Relaxed structures from a DFT study of C at the asymmetric 52.2° grain boundary (3 -4 0)/(2 -11 10) (Σ75) in CsCl-type RuAl

They can include metastable forms and reference structures, such as a clean host or a free molecule. Learned potentials proposed many of the starting structures, and made any amorphous part.

A form of the boundary (Al155C4Ru155), relaxed in r2SCAN:
314
Lattice="8.9491 0 0.0046 -2.983 14.9152 -0.0009 0.576 0.5516 31.6659" pbc="T T T"
Ru -1.491 7.458 0
Ru 1.49 7.457 0.001
Al -0.001 5.367 0.285
Al 2.987 5.364 0.271
Al 5.967 5.366 0.277
Ru 1.494 3.281 0.61
Ru 4.482 3.283 0.602
Ru 7.462 3.285 0.612
Al 0.008 1.198 0.916
Al 2.99 1.197 0.922
Al 5.97 1.196 0.915
Ru -1.488 14.017 1.173
Ru 1.494 14.013 1.172
Ru 4.478 14.014 1.168
Al -0.017 11.931 1.488
Al 2.981 11.928 1.478
Al 5.972 11.931 1.489
Ru -1.501 9.848 1.807
Ru 4.468 9.848 1.808
Ru 1.48 9.85 1.819
Al -0.011 7.753 2.091
Al 2.973 7.756 2.082
Al 5.953 7.754 2.086
Ru 1.497 5.659 2.361
Ru 4.462 5.655 2.358
Ru 7.446 5.664 2.369
Al 0.026 3.581 2.72
Al 2.993 3.567 2.714
Al 5.957 3.578 2.713
Ru 1.51 1.484 3.01
Ru 4.496 1.486 3.005
Ru 7.478 1.502 2.993
Al 3.003 14.313 3.241
Al 5.978 14.311 3.236
Al 0.014 14.306 3.251
Ru -1.498 12.236 3.612
Ru 1.485 12.216 3.562
Ru 4.469 12.228 3.56
Al -0.039 10.164 3.926
Al 2.981 10.159 3.934
Al 5.942 10.162 3.911
Ru -1.526 8.08 4.16
Ru 1.473 8.082 4.162
Ru 4.443 8.063 4.165
Al 0.002 5.963 4.402
Al 2.975 5.956 4.423
Al 5.905 5.95 4.411
Ru 1.538 3.879 4.839
Ru 4.468 3.854 4.846
Ru 7.465 3.88 4.789
Al 0.046 1.827 5.093
Al 3.04 1.789 5.099
Al 6.01 1.802 5.093
Ru 1.533 14.583 5.32
Ru 4.536 14.632 5.317
Ru -1.466 14.614 5.354
Al 2.975 12.509 5.618
Al 0.008 12.523 5.677
Al 5.932 12.539 5.665
Ru 1.429 10.486 6.018
Ru -1.577 10.489 6.083
Ru 4.483 10.457 6.052
Al -0.065 8.407 6.206
Al 2.961 8.44 6.246
Al 5.885 8.38 6.239
Ru 7.38 6.272 6.423
Ru 1.459 6.332 6.493
Ru 4.396 6.265 6.553
Al 5.969 4.152 6.828
Al 0.028 4.286 6.786
Al 3.013 4.19 6.99
Al 0.089 14.85 7.24
Al 3.098 14.883 7.23
Ru 1.623 2.106 7.33
Ru 7.638 2.178 7.331
Al 6.012 14.885 7.314
Ru 4.6 2.032 7.357
Ru 4.407 12.766 7.737
Ru 1.414 12.796 7.953
Al 2.888 10.745 8.097
Al -0.138 10.798 8.109
Al -0.187 6.624 8.344
C 0.216 2.936 8.444
Al 5.903 6.644 8.389
Ru 7.342 8.713 8.391
Ru 1.309 8.77 8.374
Al 2.86 6.808 8.453
Ru 4.416 8.781 8.521
Al 5.936 10.909 8.473
Ru -1.483 13.244 8.838
Ru 2.137 14.918 9.437
C 0.258 12.456 9.54
Al 4.699 14.244 9.511
Al 2.642 0.668 9.611
Ru 0.219 1.274 9.582
Ru 4.197 2.731 9.64
Al 6.644 1.946 9.692
Ru 8.274 4.015 9.819
Al 1.791 3.318 9.938
Ru 3.387 5.257 10.219
Al 5.819 4.635 10.257
Ru 7.315 6.724 10.449
Al 0.942 5.993 10.528
Ru -0.136 8.727 10.5
Ru 1.296 10.983 10.461
Ru 2.369 8.109 10.605
Ru 6.308 9.439 10.641
Al 4.803 7.382 10.672
Al 3.851 10.171 10.769
Ru 5.303 12.266 10.882
Al -1.247 11.556 10.965
Al 2.834 13.046 11.206
Ru 0.304 13.636 11.165
Al -2.204 14.376 11.448
Ru 7.213 0.25 11.619
Al 4.699 0.936 11.731
Ru 2.24 1.578 11.806
Al 8.724 2.312 11.904
Ru 6.25 2.957 11.99
Al 3.776 3.643 12.182
Ru 1.301 4.331 12.222
Al 7.785 5.022 12.347
Ru 5.298 5.726 12.451
Al 2.825 6.406 12.53
Ru 0.316 7.193 12.585
Al 6.761 7.847 12.692
Ru 4.288 8.55 12.78
Al 1.812 9.268 12.797
Ru -0.658 9.912 12.796
Al 5.778 10.633 12.961
Ru 3.284 11.323 12.982
Al 0.806 12.008 13.133
Ru -1.676 12.684 13.245
Al 4.784 13.374 13.352
Ru 2.261 14.092 13.498
Al -0.221 14.788 13.637
Ru 0.278 0.569 13.75
Al 6.73 1.294 13.913
Ru 4.25 1.967 14.009
Al 1.771 2.667 14.122
Ru 8.245 3.355 14.199
Al 5.769 4.043 14.321
Ru 3.286 4.742 14.421
Al 0.806 5.422 14.505
Ru 7.276 6.152 14.569
Al 4.776 6.837 14.692
Ru 2.279 7.539 14.732
Al -0.201 8.25 14.843
Ru 6.277 8.951 14.904
Al 3.772 9.64 15.006
Ru 1.281 10.332 15.049
Al -1.192 11.02 15.178
Ru 5.27 11.716 15.245
Al 2.789 12.396 15.342
Ru 0.297 13.096 15.458
Al -2.185 13.792 15.587
Ru 4.276 14.49 15.701
Al 4.771 0.276 15.833
Ru 2.282 0.978 15.965
Al 8.743 1.676 16.079
Ru 6.261 2.372 16.207
Al 3.77 3.072 16.323
Ru 1.289 3.752 16.42
Al 7.75 4.448 16.487
Ru 5.277 5.136 16.617
Al 2.786 5.828 16.66
Ru 0.282 6.517 16.762
Al 6.759 7.218 16.822
Ru 4.28 7.929 16.933
Al 1.782 8.631 16.973
Ru -0.718 9.316 17.097
Al 5.752 10.046 17.16
Ru 3.273 10.726 17.244
Al 0.789 11.425 17.345
Ru -1.686 12.113 17.467
Al 4.788 12.801 17.544
Ru 2.308 13.501 17.657
Al -0.172 14.174 17.752
Ru 6.28 14.899 17.916
Al 6.78 0.68 18.029
Ru 4.298 1.376 18.168
Al 1.775 2.094 18.314
Ru 8.235 2.784 18.421
Al 5.752 3.46 18.533
Ru 3.275 4.145 18.683
Al 0.78 4.835 18.704
Ru 7.217 5.556 18.869
Al 4.747 6.2 18.868
Ru 2.27 6.918 18.886
Al -0.203 7.621 18.974
Ru 6.242 8.275 19.081
Al 3.733 9.062 19.136
Ru 1.26 9.742 19.214
Al -1.227 10.446 19.318
Ru 5.257 11.137 19.444
Al 2.782 11.825 19.484
Ru 0.308 12.511 19.676
Al -2.166 13.156 19.761
Ru 4.319 13.89 19.859
Al 1.86 14.532 19.935
Ru -0.655 15.218 20.047
Al 8.762 1.092 20.218
Ru 6.255 1.832 20.501
Al 3.725 2.422 20.46
Al 7.805 3.913 20.701
Ru 1.255 3.202 20.783
Al 2.707 5.297 20.897
Ru 0.251 6.029 21.024
Al 1.755 8.086 20.994
Ru 4.189 7.359 21.061
Al 5.617 9.475 21.137
Ru 5.262 4.485 21.205
Ru 6.694 6.741 21.166
Ru -0.757 8.744 21.216
Ru 3.171 10.211 21.447
Al 0.74 10.833 21.409
Al 4.767 12.15 21.727
Ru -1.716 11.453 21.846
Ru 2.361 12.737 22.026
Al -0.085 13.522 21.973
C 6.3 3.012 22.126
Ru 6.34 14.194 22.084
Al 3.916 14.8 22.055
Ru 4.421 0.55 22.229
Al 1.86 1.224 22.155
Ru 8.042 2.224 22.828
Ru 2.143 6.687 23.145
Al 0.622 4.559 23.193
Al 3.699 8.66 23.213
C 6.343 12.532 23.221
Ru 5.249 6.698 23.292
Ru -0.783 6.755 23.275
Al 0.655 8.824 23.276
Al 6.745 8.844 23.321
Al 3.67 4.723 23.569
Al 6.696 4.67 23.556
Ru 5.144 2.672 23.713
Ru 2.152 2.702 23.928
Ru -1.08 13.29 24.335
Ru 1.959 13.436 24.309
Ru 4.936 13.362 24.336
Al 0.546 0.583 24.352
Al 3.46 0.585 24.435
Al 6.47 0.618 24.425
Al 3.545 11.278 24.676
Al 0.59 11.316 24.837
Al 6.53 11.182 24.88
Ru 2.162 9.203 25.113
Ru 5.1 9.136 25.172
Ru -0.821 9.196 25.242
Al 3.597 7.028 25.419
Al 0.673 7.088 25.426
Al 6.623 7.061 25.46
Ru 2.075 5.011 25.614
Ru 5.13 4.982 25.647
Ru 8.135 4.979 25.582
Al 0.626 2.929 26.001
Al 6.55 2.945 25.989
Al 3.583 2.959 26.048
Ru 2.023 0.836 26.349
Ru 5.025 0.885 26.346
Ru 8.025 0.854 26.312
Al 6.513 13.641 26.572
Al 0.548 13.666 26.573
Al 3.518 13.679 26.567
Ru 2.09 11.614 26.819
Ru 5.02 11.589 26.826
Ru -0.907 11.588 26.877
Al 3.583 9.512 27.242
Al 0.654 9.518 27.254
Al 6.556 9.505 27.263
Ru -0.865 7.388 27.501
Ru 2.115 7.406 27.5
Ru 5.085 7.386 27.504
Al 3.577 5.309 27.732
Al 6.597 5.304 27.739
Al 0.617 5.306 27.754
Ru 2.089 3.24 28.106
Ru 8.056 3.232 28.054
Ru 5.073 3.252 28.104
Al 0.58 1.157 28.43
Al 3.555 1.156 28.424
Al 6.544 1.162 28.414
Ru -0.92 13.966 28.673
Ru 2.062 13.982 28.661
Ru 5.048 13.984 28.656
Al 6.533 11.887 28.945
Al 0.601 11.891 28.952
Al 3.566 11.901 28.951
Ru -0.887 9.804 29.296
Ru 2.097 9.813 29.307
Ru 5.061 9.809 29.305
Al 0.606 7.714 29.58
Al 3.585 7.712 29.583
Al 6.569 7.715 29.575
Ru 5.079 5.618 29.847
Ru 2.091 5.62 29.858
Ru 8.059 5.62 29.859
Al 0.586 3.537 30.177
Al 3.577 3.54 30.188
Al 6.576 3.537 30.177
Ru 2.081 1.454 30.497
Ru 5.064 1.455 30.493
Ru 8.047 1.451 30.492
Al 3.568 14.271 30.744
Al 6.55 14.27 30.749
Al 0.588 14.272 30.751
Ru -0.904 12.183 31.054
Ru 2.077 12.185 31.064
Ru 5.064 12.187 31.056
Al 0.591 10.102 31.388
Al 3.571 10.104 31.395
Al 6.559 10.101 31.38
Ru 5.068 8.011 31.664

A form of the boundary (Al155C4Ru155), relaxed in r2SCAN:
314
Lattice="8.9491 0 0.005 -2.983 14.9152 -0.0029 0.5762 0.5675 31.695" pbc="T T T"
Ru -1.492 7.458 0
Ru 1.491 7.457 0.003
Al 0.007 5.363 0.268
Al 2.987 5.362 0.264
Al 5.962 5.363 0.262
Ru 1.495 3.277 0.603
Ru 4.481 3.277 0.595
Ru 7.465 3.283 0.606
Al 0.009 1.196 0.919
Al 2.989 1.196 0.915
Al 5.971 1.195 0.915
Ru -1.489 14.018 1.177
Ru 1.49 14.016 1.178
Ru 4.481 14.018 1.176
Al -0.019 11.932 1.497
Al 2.982 11.935 1.496
Al 5.968 11.934 1.497
Ru -1.503 9.849 1.809
Ru 1.484 9.854 1.821
Ru 4.462 9.853 1.816
Al -0.013 7.756 2.085
Al 2.978 7.755 2.08
Al 5.948 7.757 2.082
Ru 1.495 5.653 2.344
Ru 4.464 5.653 2.344
Ru 7.449 5.657 2.34
Al 0.029 3.576 2.718
Al 2.995 3.568 2.711
Al 5.956 3.575 2.707
Ru 1.517 1.491 3.014
Ru 4.492 1.491 3.005
Ru 7.476 1.5 3.001
Al 3.002 14.31 3.244
Al 0.003 14.311 3.262
Al 5.988 14.318 3.253
Ru -1.503 12.236 3.619
Ru 1.473 12.219 3.576
Ru 4.478 12.231 3.584
Al -0.042 10.158 3.922
Al 2.976 10.168 3.94
Al 5.946 10.161 3.917
Ru 1.474 8.071 4.152
Ru 4.442 8.067 4.174
Ru 7.419 8.078 4.157
Al -0.016 5.957 4.365
Al 2.973 5.964 4.389
Al 5.935 5.95 4.368
Ru 1.548 3.888 4.847
Ru 4.47 3.885 4.844
Ru 7.465 3.867 4.782
Al 0.059 1.825 5.096
Al 3.055 1.794 5.125
Al 5.992 1.807 5.102
Ru 1.529 14.578 5.314
Ru 4.527 14.638 5.321
Ru -1.46 14.624 5.384
Al 2.97 12.504 5.629
Al -0.035 12.521 5.705
Al 5.957 12.558 5.719
Ru 1.409 10.464 6.022
Ru -1.573 10.485 6.086
Ru 4.486 10.457 6.066
Al -0.068 8.384 6.179
Al 2.939 8.446 6.242
Al 5.912 8.393 6.246
Ru 7.386 6.261 6.414
Ru 1.481 6.305 6.477
Ru 4.401 6.289 6.506
Al 5.97 4.147 6.831
Al 0.03 4.27 6.776
Al 3.054 4.175 7.061
Al 3.082 14.881 7.236
Ru 7.65 2.181 7.322
Al 0.131 14.811 7.273
Al 5.994 14.886 7.327
Ru 4.637 2.027 7.388
Ru 1.642 2.095 7.364
Ru 4.392 12.766 7.738
Ru 1.435 12.717 7.871
Al 2.894 10.703 8.099
Al -0.168 10.829 8.154
Ru 1.325 8.688 8.341
C 0.21 2.934 8.447
Al -0.192 6.582 8.354
Al 5.902 6.639 8.381
Ru 7.36 8.711 8.358
Ru 2.824 6.6 8.502
Ru 4.343 8.679 8.489
Al 5.924 10.909 8.457
Ru -1.595 13.235 8.643
Al 4.712 14.225 9.526
Ru 2.095 14.812 9.457
Al 2.608 0.627 9.621
Ru 0.197 1.274 9.591
Al 6.611 1.933 9.674
Ru 4.179 2.713 9.735
Ru 8.263 3.99 9.834
C 1.377 12.962 9.788
Al 1.77 3.298 9.953
Al 5.807 4.639 10.258
Ru 3.353 5.228 10.28
Ru 7.293 6.684 10.439
Ru 1.369 11.022 10.41
Al 0.894 6.014 10.546
Ru 2.408 8.136 10.575
Al -0.138 8.784 10.571
Ru 6.294 9.461 10.616
Al 4.816 7.389 10.666
Al 3.868 10.187 10.778
Al -1.211 11.593 10.9
Ru 5.317 12.261 10.904
Ru 0.263 13.645 11.232
Al 2.901 13.049 11.295
Al -2.213 14.37 11.437
Ru 7.219 0.263 11.631
Al 4.694 0.945 11.743
Ru 2.229 1.567 11.822
Al 8.722 2.323 11.916
Ru 6.25 2.962 12.001
Al 3.782 3.609 12.247
Ru 1.307 4.335 12.232
Al 7.784 5.031 12.36
Ru 5.283 5.732 12.463
Al 2.813 6.429 12.559
Ru 0.34 7.183 12.611
Al 6.784 7.855 12.671
Ru 4.286 8.554 12.785
Al 1.805 9.269 12.821
Ru -0.673 9.945 12.8
Al 5.787 10.638 12.971
Ru 3.292 11.316 13.023
Al 0.809 12 13.158
Ru -1.676 12.699 13.251
Al 4.79 13.383 13.379
Ru 2.261 14.103 13.528
Al -0.22 14.798 13.67
Ru 0.277 0.582 13.762
Al 6.737 1.303 13.923
Ru 4.256 1.962 14.039
Al 1.772 2.671 14.135
Ru 8.249 3.366 14.223
Al 5.77 4.05 14.327
Ru 3.278 4.754 14.442
Al 0.799 5.444 14.506
Ru 7.272 6.155 14.59
Al 4.78 6.841 14.692
Ru 2.285 7.55 14.767
Al -0.206 8.266 14.844
Ru 6.271 8.942 14.916
Al 3.779 9.645 15.011
Ru 1.29 10.334 15.078
Al -1.189 11.015 15.163
Ru 5.276 11.717 15.268
Al 2.793 12.401 15.357
Ru 0.295 13.096 15.48
Al -2.184 13.8 15.595
Ru 4.278 14.495 15.713
Al 4.771 0.282 15.847
Ru 2.281 0.985 15.982
Al 8.744 1.68 16.1
Ru 6.265 2.384 16.215
Al 3.767 3.079 16.337
Ru 1.283 3.763 16.426
Al 7.749 4.465 16.531
Ru 5.27 5.146 16.617
Al 2.781 5.835 16.683
Ru 0.289 6.539 16.778
Al 6.765 7.214 16.851
Ru 4.275 7.93 16.928
Al 1.78 8.639 17.003
Ru -0.712 9.326 17.105
Al 5.761 10.036 17.188
Ru 3.282 10.726 17.253
Al 0.789 11.43 17.368
Ru -1.689 12.114 17.472
Al 4.788 12.809 17.56
Ru 2.304 13.519 17.656
Al -0.177 14.177 17.772
Ru 6.283 14.898 17.933
Al 6.78 0.682 18.025
Ru 4.299 1.378 18.166
Al 1.77 2.098 18.315
Ru 8.236 2.781 18.444
Al 5.751 3.48 18.537
Ru 3.268 4.164 18.672
Al 0.773 4.843 18.724
Ru 7.233 5.535 18.895
Al 4.755 6.211 18.874
Ru 2.274 6.926 18.91
Al -0.224 7.625 19.023
Ru 6.22 8.297 19.084
Al 3.747 9.051 19.136
Ru 1.277 9.749 19.232
Al -1.224 10.449 19.335
Al 2.778 11.871 19.448
Ru 5.253 11.146 19.463
Ru 0.31 12.518 19.694
Al -2.162 13.157 19.779
Ru 4.331 13.913 19.872
Al 1.866 14.535 19.951
Ru -0.659 15.217 20.064
Al 8.773 1.111 20.258
Al 3.659 2.431 20.4
Ru 6.297 1.835 20.463
Ru 1.243 3.219 20.79
Al 7.771 3.887 20.795
Al 2.692 5.293 20.916
Al 1.744 8.091 21.029
Ru 0.266 6.019 21.079
Al 6.698 6.696 21.124
Ru 4.152 7.344 21.12
Al 5.666 9.466 21.148
Ru 5.191 4.458 21.285
Ru -0.733 8.796 21.256
Ru 3.207 10.252 21.415
Al 0.752 10.841 21.436
Al 4.79 12.182 21.742
C 5.183 2.518 21.907
Ru -1.703 11.49 21.86
Ru 2.381 12.767 21.959
Al -0.051 13.547 22.02
Ru 6.363 14.206 22.104
Al 3.952 14.853 22.074
Ru 4.465 0.668 22.238
Al 1.848 1.256 22.169
Ru 8.155 2.245 23.052
Al 0.636 4.571 23.238
Ru 2.217 6.801 23.205
Ru 3.736 8.88 23.193
C 6.35 12.546 23.248
Ru -0.8 6.769 23.337
Al 0.658 8.841 23.314
Al 6.752 8.898 23.341
Ru 5.235 6.792 23.353
Al 6.728 4.651 23.541
Al 3.666 4.777 23.596
Ru 5.125 2.763 23.823
Ru 2.168 2.715 23.957
Ru 4.918 13.386 24.331
Ru 1.923 13.453 24.307
Al 0.566 0.594 24.367
Al 6.429 0.67 24.422
Ru -1.09 13.299 24.373
Al 3.478 0.599 24.459
Al 3.506 11.305 24.634
Al 6.53 11.21 24.918
Al 0.59 11.333 24.864
Ru 2.159 9.191 25.188
Ru 5.079 9.175 25.217
Ru -0.826 9.219 25.281
Al 0.648 7.087 25.448
Al 3.62 7.034 25.452
Al 6.628 7.096 25.516
Ru 2.074 5.023 25.629
Ru 8.133 4.995 25.609
Ru 5.151 5.016 25.673
Al 0.603 2.922 25.976
Al 6.595 2.959 25.99
Al 3.59 2.976 26.066
Ru 8.02 0.856 26.31
Ru 2.032 0.843 26.374
Ru 5.031 0.902 26.381
Al 0.568 13.673 26.592
Al 3.505 13.686 26.57
Al 6.501 13.655 26.598
Ru 5.011 11.592 26.848
Ru -0.905 11.613 26.912
Ru 2.09 11.595 26.85
Al 0.625 9.53 27.327
Al 3.587 9.516 27.306
Al 6.576 9.523 27.329
Ru -0.859 7.402 27.538
Ru 2.118 7.413 27.521
Ru 5.086 7.41 27.543
Al 0.614 5.319 27.777
Al 3.583 5.312 27.755
Al 6.602 5.322 27.773
Ru 2.082 3.249 28.111
Ru 8.063 3.245 28.075
Ru 5.086 3.261 28.118
Al 0.572 1.163 28.442
Al 6.557 1.169 28.432
Al 3.558 1.17 28.451
Ru -0.916 13.98 28.694
Ru 2.068 13.99 28.689
Ru 5.043 13.989 28.681
Al 0.604 11.905 28.988
Al 3.565 11.913 28.983
Al 6.531 11.904 28.977
Ru -0.889 9.823 29.355
Ru 2.096 9.827 29.351
Ru 5.065 9.827 29.35
Al 0.612 7.723 29.612
Al 3.582 7.725 29.615
Al 6.573 7.724 29.61
Ru 2.098 5.627 29.878
Ru 5.076 5.626 29.874
Ru 8.063 5.631 29.885
Al 0.592 3.546 30.198
Al 3.578 3.545 30.199
Al 6.579 3.548 30.198
Ru 2.079 1.463 30.519
Ru 5.07 1.464 30.517
Ru 8.049 1.462 30.518
Al 0.589 14.285 30.779
Al 3.571 14.285 30.78
Al 6.551 14.284 30.776
Ru -0.905 12.197 31.088
Ru 2.079 12.203 31.1
Ru 5.065 12.203 31.092
Al 0.598 10.117 31.432
Al 3.573 10.118 31.431
Al 6.553 10.117 31.427
Ru 5.069 8.023 31.692
